Relaxed structures: amorphous SiO2/HfO2 with an oxide layer of 75% Al and 25% U

Each slab has the added oxide between SiO2 below and HfO2 above. Learned potentials melted, quenched and relaxed it. DFT then relaxed only its middle, for up to 12 steps.

A slab (Al6Hf24O111Si24U2), relaxed in r2SCAN:
167
Lattice="10.5 0 0 0 10.5 0 0 0 29" pbc="T T F"
O 7.487 4.775 5.201
O 4.785 4.361 5.31
O 6.222 2.207 5.473
O 9.976 4.324 5.634
O 2.153 3.563 5.67
O 9.567 6.902 5.666
Si 6.265 3.812 5.759
O 1.538 8.068 5.886
O 0.274 1.742 5.96
Si 8.825 5.439 5.964
O 6.051 10.086 6.033
O 8.296 1.01 6.127
O 9.984 9.557 6.055
Si 0.625 3.317 6.204
Si 3.409 4.463 6.193
O 2.889 5.972 6.215
O 4.306 8.141 6.29
Si 10.488 8.053 6.404
Si 9.77 0.587 6.547
Si 6.728 1.001 6.457
Si 2.859 7.511 6.655
Si 5.507 8.925 7.036
O 6.395 3.799 7.38
O 8.242 5.737 7.45
O 6.797 7.999 7.474
O 3.838 4.085 7.727
O 0.604 3.731 7.758
O 6.477 1.127 8.085
O 0.049 7.833 8.056
O 9.853 0.628 8.154
O 2.609 7.785 8.238
Si 7.15 6.618 8.267
Si 5.287 4.387 8.389
O 4.895 9.647 8.355
O 5.663 5.964 8.455
Si 1.293 8.262 9.021
Si 5.549 0.315 9.219
O 1.35 9.868 9.274
Si 0.571 3.514 9.408
Si 0.179 0.464 9.499
O 7.948 7.118 9.566
O 4.531 1.421 9.835
O 0.732 1.946 9.823
O 5.492 3.843 9.868
O 9.709 4.191 10.004
O 1.752 4.18 10.332
O 1.33 7.498 10.447
O 6.015 9.947 10.556
O 9.637 10.4 10.564
Si 4.981 2.642 10.806
O 3.831 8.338 10.824
Si 7.737 7.165 11.155
Si 2.621 7.447 11.441
O 6.173 7.411 11.431
Si 5.277 8.765 11.437
Si 9.18 4.495 11.526
O 8.049 5.653 11.643
O 6.169 2.153 11.743
O 3.783 3.238 11.689
Si 2.614 4.354 11.694
O 3.119 5.897 11.66
O 8.568 8.375 11.855
Si 9.151 9.903 12.01
O 8.617 3.079 12.075
O 8.043 0.499 12.49
O 10.359 5.057 12.459
Si 7.518 2.017 12.615
O 2.236 8.049 12.866
O 5.087 9.05 13.013
O 10.403 9.917 13.014
O 2.131 4.11 13.3
Al 0.614 4.901 13.96
O 7.152 2.421 14.132
Al 4.919 7.963 14.316
Al 1.871 7.838 14.492
O 4.682 6.201 14.711
Al 10.193 10.025 14.703
O 1.675 6.119 14.752
O 8.52 9.764 14.989
Hf 3.291 4.759 15.077
O 10.14 4.451 15.345
O 3.402 8.418 15.298
O 0.62 8.65 15.437
O 0.257 1.045 15.457
O 4.727 3.382 15.462
O 6.195 8.045 15.511
O 7.343 5.297 15.699
Hf 6.789 3.327 15.794
O 2.262 3.27 16.087
Al 9.024 5.46 16.239
Hf 7.762 8.872 16.446
O 4.003 0.14 16.583
O 8.499 2.485 16.639
Hf 5.538 6.404 16.75
O 9.221 7.254 16.695
Si 3.55 9.127 16.784
U 0.398 2.337 16.91
Hf 3.836 2.098 16.977
O 3.606 5.564 17.043
Al 0.485 7.971 17.145
O 5.972 2.095 17.268
O 1.175 6.331 17.48
O 2.065 9.024 17.53
O 9.043 10.12 17.643
O 1.906 1.334 17.658
O 4.546 8.211 17.723
O 6.56 10.048 17.691
O 6.038 4.777 17.787
O 9.059 4.964 17.934
O 6.911 7.369 17.999
Hf 7.672 1.328 18.115
O 0.778 3.673 18.34
O 3.972 2.958 18.762
U 2.294 5.453 18.84
O 10.317 8.124 18.845
O 9.643 1.81 18.891
Hf 8.666 6.781 18.921
Hf 6.11 9.075 19.339
Hf 5.611 3.856 19.43
O 7.432 2.89 19.463
O 2.533 7.323 19.485
Hf 9.343 3.77 19.558
Hf 2.447 9.304 19.59
Hf 9.454 9.819 19.586
O 4.259 10.046 19.878
O 7.545 0.196 19.971
O 4.176 5.317 19.965
O 0.505 5.391 20.031
O 7.922 8.304 19.965
O 7.888 5.352 20.097
O 0.83 10.396 20.064
O 2.445 4.036 21.686
O 5.947 4.033 21.684
O 9.442 4.035 21.683
O 2.449 9.286 21.69
O 5.942 9.284 21.684
O 9.444 9.284 21.687
O 2.444 1.314 21.882
O 5.942 1.313 21.883
O 9.444 1.311 21.881
O 2.445 6.564 21.881
O 5.945 6.562 21.878
O 9.445 6.563 21.881
Hf 0.694 0.201 22.171
Hf 4.193 0.199 22.172
Hf 7.692 0.2 22.169
Hf 4.194 5.45 22.167
Hf 7.694 5.45 22.167
Hf 0.694 5.451 22.168
Hf 2.444 2.787 23.271
Hf 5.944 2.787 23.271
Hf 9.443 2.788 23.268
Hf 2.446 8.035 23.273
Hf 5.945 8.036 23.269
Hf 9.445 8.036 23.272
O 0.691 4.083 23.642
O 4.195 4.082 23.643
O 7.694 4.084 23.645
O 0.693 9.332 23.646
O 4.197 9.331 23.649
O 7.692 9.333 23.643
O 0.693 1.642 23.695
O 4.192 1.64 23.697
O 7.694 1.641 23.693
O 0.695 6.89 23.695
O 4.196 6.889 23.694
O 7.695 6.891 23.693

A slab (Al6Hf24O111Si24U2), relaxed in r2SCAN:
167
Lattice="10.5 0 0 0 10.5 0 0 0 29" pbc="T T F"
O 8.751 1.072 5.172
O 0.899 1.515 5.288
O 9.747 3.645 5.379
O 7.981 8.925 5.449
O 6.188 0.344 5.649
O 3.649 1.097 5.704
O 9.071 6.394 5.656
Si 9.928 2.061 5.759
Si 7.746 10.481 5.889
O 7.373 4.471 6.028
Si 8.949 4.845 6.161
Si 2.13 1.106 6.287
Si 8.864 7.868 6.331
O 10.311 8.581 6.41
Si 5.07 1.144 6.502
O 5.533 2.681 6.668
O 1.906 10.106 6.864
Si 6.373 3.944 7.179
O 9.815 1.931 7.388
O 2.064 2.247 7.42
O 8.029 0.079 7.495
O 5.334 5.141 7.519
Si 0.784 9.171 7.547
O 9.45 4.824 7.718
O 8.181 7.773 7.816
O 4.922 0.519 8.002
O 1.421 7.861 8.232
Si 9.256 0.728 8.327
O 7.304 3.575 8.472
O 10.433 10.126 8.559
O 3.167 4.187 8.669
Si 4.35 5.271 8.788
Si 2.384 2.801 8.884
O 3.718 6.763 8.867
Si 8.525 4.507 9.023
Si 2.268 7.227 9.443
Si 8.087 7.472 9.398
Si 4.607 0.849 9.575
O 7.938 5.89 9.567
O 3.352 1.841 9.678
O 1.038 2.944 9.709
O 8.752 1.206 9.765
O 5.28 4.878 10.029
O 1.655 5.919 10.221
O 9.417 8.053 10.162
O 5.854 1.596 10.284
O 9.303 3.957 10.317
O 6.8 8.005 10.261
O 2.308 8.328 10.611
O 4.094 10.227 10.643
Si 0.135 3.329 10.964
Si 8.866 1.13 11.379
Si 5.149 4.846 11.628
Si 2.063 5.43 11.737
Si 9.416 8.567 11.717
O 10.179 2.012 11.789
O 8.937 10.103 11.845
Si 6.026 1.914 11.88
O 3.55 4.849 11.903
Si 6.675 7.583 11.855
O 0.976 4.244 12.025
O 7.607 1.755 12.148
O 5.996 6.129 12.123
Si 3.692 0.119 12.201
O 5.705 3.462 12.228
Si 1.958 8.25 12.194
O 8.255 7.649 12.423
O 0.38 8.587 12.385
O 2.512 1.177 12.63
O 5.056 0.898 12.714
O 2.051 6.715 12.717
O 5.923 8.683 12.733
O 3.045 9.247 12.869
O 10.428 0.931 14.316
U 1.561 2.066 14.369
Hf 6.771 8.847 14.545
O 7.181 0.468 14.716
O 3.181 3.147 14.682
O 0.431 3.7 14.831
O 10.161 6.483 14.907
O 6.914 6.957 14.996
Al 8.908 0.433 15.09
O 8.877 9.157 15.111
O 5.456 4.607 15.772
Al 9.761 7.924 15.926
O 5.548 9.413 15.918
Al 4.27 3.419 16.074
Al 6.176 0.523 16.218
O 1.773 1.718 16.347
U 0.078 5.159 16.305
Hf 7.036 5.544 16.29
O 5.178 1.942 16.429
O 8.651 4.232 16.5
O 8.72 1.274 16.565
O 1.892 5.644 16.722
O 0.764 8.127 16.785
O 8.701 6.961 17.016
O 3.655 3.521 17.835
Hf 8.951 2.564 17.927
O 0.278 3.642 17.869
O 6.53 0.467 18.028
O 6.486 5.829 18.216
Hf 1.743 7.28 18.268
O 3.505 0.922 18.389
Hf 1.859 2.133 18.368
O 7.019 3.12 18.361
O 0.038 1.232 18.49
O 0.008 6.153 18.476
O 3.759 6.625 18.47
Hf 5.24 2.116 18.553
Al 8.748 7.262 18.794
Al 5.487 7.242 18.993
O 7.149 8.116 19.029
O 9.694 8.655 19.18
O 1.888 9 19.326
O 4.953 8.846 19.602
Hf 3.582 4.92 19.694
Hf 6.887 9.978 19.727
O 1.907 3.633 19.816
O 8.944 3.615 19.838
Hf 7.027 4.613 19.827
Hf 0.005 10.244 19.817
Hf 0.143 4.713 19.86
Hf 3.459 10.1 19.868
O 5.159 3.618 19.988
O 8.626 0.56 20.229
O 1.821 6.141 20.241
O 8.628 6.112 20.211
O 5.311 0.847 20.283
O 1.787 0.907 20.313
O 5.339 6.108 20.375
O 0.01 4.927 21.939
O 3.502 4.919 21.936
O 7.003 4.921 21.934
O 0.002 10.176 21.933
O 3.503 10.171 21.931
O 7.007 10.17 21.932
O 0.005 2.204 22.125
O 3.504 2.197 22.128
O 7.006 2.197 22.128
O 3.505 7.446 22.13
O 7.006 7.447 22.128
O 0.006 7.453 22.127
Hf 1.752 1.086 22.414
Hf 5.254 1.084 22.415
Hf 8.757 1.085 22.417
Hf 1.754 6.334 22.422
Hf 5.255 6.333 22.419
Hf 8.757 6.336 22.418
Hf 0.006 3.67 23.519
Hf 3.504 3.669 23.519
Hf 7.005 3.668 23.517
Hf 0.006 8.922 23.518
Hf 3.506 8.92 23.516
Hf 7.007 8.92 23.517
O 1.753 2.521 23.943
O 5.255 2.52 23.942
O 8.757 2.521 23.945
O 1.755 4.963 23.898
O 5.253 4.962 23.892
O 8.752 4.962 23.889
O 1.755 7.774 23.946
O 5.256 7.771 23.942
O 8.757 7.771 23.945
O 1.753 10.215 23.886
O 5.255 10.212 23.888
O 8.753 10.213 23.892

A slab (Al6Hf24O111Si24U2), relaxed in r2SCAN:
167
Lattice="10.5 0 0 0 10.5 0 0 0 30" pbc="T T F"
O 8.5 3.417 5.444
O 6.526 1.433 5.963
Si 7.221 2.867 6.364
O 3.839 0.305 6.532
O 5.876 3.805 6.577
Si 9.366 3.855 6.834
Si 5.399 0.698 6.929
O 9.153 5.465 6.986
O 0.466 3.497 7.054
O 6.089 9.77 7.197
O 1.533 9.385 7.384
Si 2.679 0.043 7.68
O 8.234 2.994 7.716
O 3.312 3.668 7.677
O 7.688 7.738 7.774
O 1.906 1.447 7.912
Si 4.943 3.433 7.888
Si 1.785 3.06 7.979
O 5.182 1.82 8.119
Si 8.811 6.591 8.107
O 10.291 7.312 8.299
Si 6.584 8.789 8.364
Si 1.046 8.331 8.562
O 2.461 7.602 9.006
O 5.242 8.067 8.987
O 3.459 9.999 9.026
O 5.672 4.279 9.067
O 8.081 5.749 9.305
O 7.314 9.8 9.413
O 1.367 3.552 9.475
Si 3.756 8.474 9.558
O 0.505 9.265 9.777
Si 6.826 4.954 9.963
O 0.915 1.143 10.819
O 7.46 3.774 10.813
O 5.965 6.021 10.823
Si 0.958 2.776 10.926
Si 7.317 10.488 10.902
O 8.352 1.241 10.983
O 4.287 8.266 11.082
Si 0.765 10.058 11.153
O 5.923 0.664 11.441
O 9.966 3.235 11.399
Si 8.423 2.759 11.594
Si 4.945 6.847 11.704
O 2.106 9.473 11.826
O 7.642 9.292 11.938
O 2.023 3.171 12.088
O 10.141 9.583 12.189
O 3.541 6.368 12.311
Si 5.196 0.814 12.873
O 4.278 2.133 12.92
O 5.784 7.397 13.005
Si 8.863 9.021 12.985
O 7.791 2.808 13.101
O 4.314 9.956 13.084
U 3.09 8.371 13.305
Si 2.86 2.789 13.435
O 8.842 7.44 13.409
O 6.005 4.901 13.789
O 1.62 7.668 14.057
Si 7.239 3.876 14.237
O 6.044 0.674 14.281
O 2.113 1.622 14.317
Si 5.7 6.401 14.321
O 8.755 9.913 14.297
O 3.102 4.072 14.408
O 8.497 4.927 14.358
Si 8.581 6.498 14.72
O 4.219 6.792 14.848
Al 7.512 0.019 15.252
O 6.982 6.825 15.322
O 6.721 3.091 15.504
O 3.541 9.308 15.454
Al 4.962 10.349 15.625
O 0.046 2.417 15.792
Si 1.53 1.797 15.858
O 9.568 6.741 15.911
O 6.373 9.319 15.887
Si 3.041 4.314 16.05
O 8.057 1.032 16.577
O 2.536 2.865 16.573
O 1.976 5.45 16.605
O 4.431 4.87 16.701
U 3.129 7.523 16.708
O 1.536 0.461 16.757
O 1.296 8.074 16.754
O 5.174 1.001 16.915
Al 9.38 2.201 17.01
Al 6.615 2.318 17.105
Al 6.785 7.982 17.06
O 4.982 7.526 17.181
Al 10.047 7.827 17.194
O 8.469 8.661 17.302
O 8.24 3.391 17.623
O 6.944 6.319 18.277
O 9.986 1.214 18.416
O 5.965 3.423 18.451
O 10.197 6.508 18.476
O 3.206 9.146 18.512
O 3.109 6.533 18.637
O 6.495 9.029 18.649
Hf 1.496 0.072 18.726
O 10.39 3.957 18.702
Hf 4.909 5.122 18.715
O 10.399 9.121 18.65
O 6.803 1.075 18.753
O 3.236 1.152 18.813
Hf 8.599 5.12 18.761
Hf 8.422 10.281 18.77
O 3.15 4.035 18.861
Hf 4.944 0.112 18.956
Hf 1.48 5.197 18.974
Hf 10.142 2.548 20.2
Hf 3.202 2.598 20.239
Hf 6.697 2.551 20.229
O 5.023 6.692 20.183
Hf 6.739 7.711 20.202
Hf 10.25 7.826 20.242
Hf 3.223 7.925 20.208
O 1.325 1.467 20.257
O 8.499 6.672 20.34
O 1.424 6.683 20.417
O 4.993 1.448 20.503
O 8.488 1.447 20.477
O 8.331 4.041 20.476
O 8.449 9.226 20.521
O 1.528 9.248 20.613
O 4.869 9.253 20.633
O 1.437 3.995 20.695
O 4.991 4.031 20.654
O 3.194 2.873 22.303
O 6.69 2.877 22.306
O 10.196 2.88 22.302
O 3.195 8.124 22.294
O 6.695 8.128 22.298
O 10.195 8.13 22.302
O 3.196 0.151 22.497
O 6.697 0.156 22.491
O 10.196 0.156 22.489
O 3.195 5.398 22.49
O 6.696 5.403 22.493
O 10.194 5.407 22.5
Hf 1.442 4.288 22.785
Hf 4.945 4.284 22.784
Hf 8.446 4.29 22.787
Hf 1.445 9.538 22.78
Hf 4.947 9.538 22.781
Hf 8.446 9.539 22.781
Hf 3.196 1.622 23.887
Hf 6.696 1.621 23.887
Hf 10.197 1.623 23.883
Hf 3.196 6.872 23.878
Hf 6.696 6.874 23.882
Hf 10.196 6.877 23.887
O 1.444 0.473 24.309
O 4.948 0.475 24.308
O 8.447 0.473 24.309
O 1.442 2.915 24.259
O 4.941 2.917 24.263
O 8.447 2.915 24.257
O 1.447 5.726 24.311
O 4.945 5.725 24.304
O 8.443 5.727 24.316
O 1.448 8.167 24.253
O 4.945 8.166 24.252
O 8.445 8.169 24.255

A slab (Al6Hf24O111Si24U2), relaxed in r2SCAN:
167
Lattice="10.5 0 0 0 10.5 0 0 0 29" pbc="T T F"
O 1.021 2.878 5.423
O 8.848 3.365 5.402
O 8.934 8.699 5.55
O 9.662 0.844 5.553
O 3.728 3.622 5.588
O 1.872 5.429 5.609
O 8.555 5.945 5.632
O 5.6 1.878 5.891
Si 10.038 2.383 5.942
O 6.349 4.383 5.884
Si 2.183 3.877 6.018
Si 7.954 4.515 6.149
O 3.03 7.819 6.237
Si 5.149 3.364 6.336
Si 8.817 10.15 6.285
Si 9.135 7.288 6.351
O 4.617 9.996 6.405
O 7.244 10.468 6.401
O 0.26 7.228 6.529
Si 1.817 6.752 6.564
Si 5.798 0.552 6.781
Si 4.233 8.568 7.071
O 5.679 7.827 7.267
O 10.024 2.492 7.57
O 2.139 3.711 7.639
O 8.223 7.359 7.71
O 8.171 4.303 7.764
O 9.385 9.998 7.786
O 4.959 3.397 7.964
O 2.187 6.271 8.076
O 5.723 0.973 8.363
Si 6.803 7.678 8.435
Si 9.48 3.697 8.512
O 0.044 4.913 8.615
O 3.749 8.803 8.585
O 1.15 9.013 8.583
Si 1.66 4.864 8.671
Si 10.202 9.527 9.067
Si 5.208 2.334 9.173
O 6.993 8.999 9.345
O 6.341 6.445 9.396
Si 2.466 8.868 9.588
O 10.342 0.482 9.835
O 9.067 3.107 9.929
O 3.85 2.306 10.086
O 2.23 4.423 10.121
O 9.766 8.364 10.118
O 6.412 2.809 10.16
O 3.011 10.014 10.606
O 1.797 7.777 10.659
Si 7.75 3.351 10.886
Si 2.732 3.116 11.017
Si 6.585 6.211 10.979
Si 7.014 9.203 10.972
O 7.599 4.947 11.181
Si 0.359 8.16 11.35
O 5.605 9.884 11.371
O 8.221 10.206 11.42
O 1.409 2.263 11.472
O 7.115 7.646 11.558
U 9.932 1.005 11.707
O 5.249 5.779 11.774
Si 4.054 9.922 11.867
O 8.294 2.438 12.097
O 0.401 9.622 12.09
O 3.588 3.771 12.307
O 10.373 6.985 12.358
O 3.792 8.507 12.621
O 3.826 0.666 12.837
Si 4.362 5.069 12.911
O 3.225 6.09 13.474
O 9.814 1.083 13.648
Si 9.468 6.905 13.697
O 8.755 5.457 13.921
Si 3.534 7.635 13.946
O 8.533 8.179 13.877
O 5.446 4.815 14.206
Al 3.683 0.961 14.511
O 2.356 8.305 14.823
Al 7.245 5.304 14.857
O 4.846 7.559 14.889
O 1.982 0.973 14.956
O 0.164 3.155 14.977
O 0.039 6.914 15.042
O 4.834 2.235 15.081
O 7.466 0.193 15.308
O 4.716 10.287 15.438
O 10.199 9.655 15.491
U 0.092 1.246 15.59
Hf 0.291 4.942 15.725
Al 0.919 8.357 15.748
Hf 8.158 8.926 15.669
Al 5.994 0.987 15.777
Al 5.222 3.806 15.779
O 7.033 3.872 15.881
O 7.493 6.702 15.885
Al 4.917 8.69 16.166
O 2.01 4.818 16.476
O 6.45 8.618 17.094
O 9.55 4.735 17.197
O 6.28 1.774 17.303
O 9.255 1.799 17.266
O 4.633 4.481 17.323
O 1.067 1.044 17.367
O 9.073 8.345 17.436
O 1.192 8.645 17.454
O 3.931 8.701 17.602
O 3.69 1.251 17.674
Hf 7.716 3.116 17.777
Hf 7.653 6.946 17.902
Hf 2.561 10.189 18.063
O 7.318 5.038 18.275
Hf 2.634 4.674 18.419
O 1.165 6.03 18.813
O 1.042 3.36 18.988
Hf 5.084 1.533 19.071
Hf 10.414 1.501 19.085
Hf 10.307 8.685 19.072
Hf 10.143 4.921 19.159
Hf 5.471 4.951 19.244
Hf 5.28 8.791 19.16
O 6.221 6.992 19.292
O 6.277 10.398 19.272
O 6.382 3.089 19.386
O 3.74 6.115 19.412
O 9.026 3.094 19.534
O 9.113 6.794 19.509
O 1.137 10.271 19.493
O 9.161 10.25 19.513
O 3.815 3.353 19.609
O 3.759 10.155 19.7
O 10.208 1.447 21.24
O 10.208 4.942 21.244
O 10.209 8.448 21.241
O 4.961 1.45 21.259
O 4.958 4.949 21.259
O 4.961 8.444 21.258
O 2.433 1.446 21.446
O 7.679 1.443 21.443
O 2.434 4.943 21.449
O 7.679 4.945 21.437
O 2.435 8.448 21.448
O 7.68 8.443 21.434
Hf 3.55 3.194 21.745
Hf 8.797 3.195 21.721
Hf 3.551 6.696 21.742
Hf 8.799 6.694 21.721
Hf 3.549 10.197 21.741
Hf 8.797 10.194 21.72
Hf 0.956 1.444 22.829
Hf 6.215 1.442 22.841
Hf 0.96 4.941 22.831
Hf 6.216 4.944 22.838
Hf 0.96 8.445 22.829
Hf 6.217 8.441 22.836
O 4.921 3.198 23.218
O 10.166 3.194 23.196
O 4.92 6.696 23.218
O 10.167 6.695 23.196
O 4.92 10.197 23.213
O 10.164 10.2 23.195
O 2.108 3.192 23.266
O 7.364 3.195 23.254
O 2.106 6.694 23.258
O 7.364 6.694 23.252
O 2.105 10.195 23.262
O 7.363 10.188 23.255

A slab (Al6Hf24O111Si24U2), relaxed in r2SCAN:
167
Lattice="10.5 0 0 0 10.5 0 0 0 29" pbc="T T F"
O 0.058 4.29 5.09
O 0.013 8.662 5.082
O 9.067 2.102 5.198
O 8.322 10.027 5.16
O 1.52 6.485 5.332
O 8.272 7.332 5.355
O 2.578 8.879 5.421
O 6.614 1.457 5.479
O 2.605 4.09 5.455
O 8.034 4.657 5.552
Si 9.034 8.709 5.731
Si 8.101 0.973 5.834
Si 9.26 3.594 5.759
Si 1.323 4.971 5.829
Si 1.286 8.006 5.81
O 4.821 10.1 5.845
O 4.25 2.17 5.939
O 4.728 7.453 5.976
Si 5.319 1.043 6.335
O 4.949 4.838 6.277
Si 3.943 8.838 6.272
Si 3.852 3.66 6.367
Si 8.076 6.075 6.359
Si 5.199 6.271 6.982
O 6.773 6.34 7.243
O 9.481 3.463 7.376
O 9.29 6.03 7.44
O 1.049 8.034 7.422
O 9.126 8.83 7.356
O 8.233 0.871 7.457
O 1.112 4.947 7.457
O 5.707 0.946 7.925
O 3.523 3.583 7.927
O 3.565 8.89 7.851
Si 10.117 4.784 8.08
O 4.507 6.543 8.429
Si 10.39 8.672 8.358
Si 7.152 0.854 8.676
O 1.491 1.993 8.704
O 0.221 10.164 8.864
Si 3.906 7.895 9.106
Si 2.627 3.191 9.199
O 7.213 9.84 9.354
O 10.015 7.681 9.589
Si 1.01 0.786 9.698
O 10.09 4.923 9.651
O 7.272 1.938 9.856
O 2.628 7.296 9.908
O 2.277 4.592 10.042
O 4.95 8.659 10.111
O 3.556 2.334 10.184
Si 9.929 6.324 10.456
O 2.149 10.431 10.506
Si 6.364 9.294 10.636
O 0.096 1.519 10.852
Si 2.312 6.009 10.886
O 8.521 6.102 11.192
Si 6.727 1.723 11.383
O 6.292 0.145 11.55
O 0.737 6.362 11.46
O 7.006 8.177 11.642
Si 3.971 2.343 11.745
O 5.532 2.743 11.75
Si 2.667 10.357 12.05
O 3.215 6.146 12.193
O 3.946 0.796 12.268
O 9.661 10.07 12.313
Si 10.474 0.926 12.357
O 7.857 2.081 12.444
Si 7.756 6.915 12.363
O 2.944 3.201 12.585
O 2.876 8.909 12.61
O 1.526 0.715 12.911
O 9.04 7.502 13.216
O 6.909 6.019 13.369
Al 3.373 7.44 13.379
O 0.832 4.65 13.539
O 10.102 1.922 13.604
Al 9.385 9.147 13.741
Hf 0.444 6.534 13.924
Hf 1.541 2.932 13.985
O 4.898 7.6 14.187
Hf 8.076 1.706 14.324
O 0.272 8.673 14.599
O 8.234 10.129 14.605
O 6.133 0.998 14.701
O 2.187 7.145 14.669
Al 6.005 6.381 14.829
O 3.199 2.907 15.246
U 6.13 9.537 15.17
O 8.282 3.237 15.482
O 10.032 5.974 15.548
O 6.824 7.764 15.711
O 4.202 9.924 15.712
O 0.7 3.244 15.856
O 5.525 5.015 15.942
O 1.752 0.38 16.154
Hf 1.504 8.905 16.172
Al 3.859 4.226 16.347
Hf 3.474 1.165 16.44
U 9.761 4.267 16.651
O 6.675 10.162 17.011
O 2.73 5.283 17.087
O 4.298 2.889 17.427
O 0.075 8.93 17.437
Al 6.457 4.667 17.582
O 8.142 5.276 17.629
O 2.555 8.042 17.749
O 9.746 2.766 18.01
O 6.784 2.9 18.098
O 0.19 5.298 18.33
O 3.85 0.556 18.361
O 5.406 5.52 18.627
Hf 2.011 6.195 18.67
O 8.86 0.124 18.841
Hf 7.054 9.38 18.796
O 5.291 8.639 18.915
Hf 5.18 2.034 19.015
O 8.359 7.872 19.041
Hf 8.375 2.09 19.197
Hf 3.443 9.109 19.323
Hf 10.31 9.256 19.362
Hf 9.166 6.092 19.493
O 6.593 0.722 19.779
O 0.386 7.341 19.767
O 1.559 10.14 19.838
O 2.786 4.75 19.999
Al 4.543 5.093 20.032
O 8.077 4.192 20.163
O 5.064 3.439 20.308
O 2.998 7.298 20.267
O 8.785 1.649 21.081
O 3.883 9.904 21.192
O 0.931 2.102 21.254
O 0.554 5.332 21.389
O 8.842 6.437 21.427
O 5.425 5.651 21.543
O 9.014 9.267 21.483
O 6.329 9.025 21.625
Hf 2.218 0.474 21.824
Hf 1.932 3.82 21.789
Hf 6.917 4.132 21.81
Hf 7.358 0.371 21.892
O 6.222 2.21 21.965
Hf 1.824 7.081 22.046
O 1.366 9.05 22.161
O 3.245 2.37 22.316
Hf 7.496 7.554 22.572
Hf 9.916 2.055 22.735
O 2.86 5.276 22.795
O 8.55 3.551 22.856
Hf 9.705 5.363 22.952
Hf 4.704 9.19 23.027
Hf 10.089 9.334 23.193
O 0.737 0.606 23.345
O 7.427 5.626 23.258
O 3.408 7.604 23.253
O 8.739 0.512 23.4
Hf 4.831 1.961 23.398
O 0.512 3.744 23.377
Hf 4.715 5.864 23.358
O 0.288 7.023 23.438
O 6.022 0.271 23.518
O 3.509 0.253 23.557
O 5.793 7.576 23.791
O 5.162 3.911 23.872
O 8.555 8.312 23.965
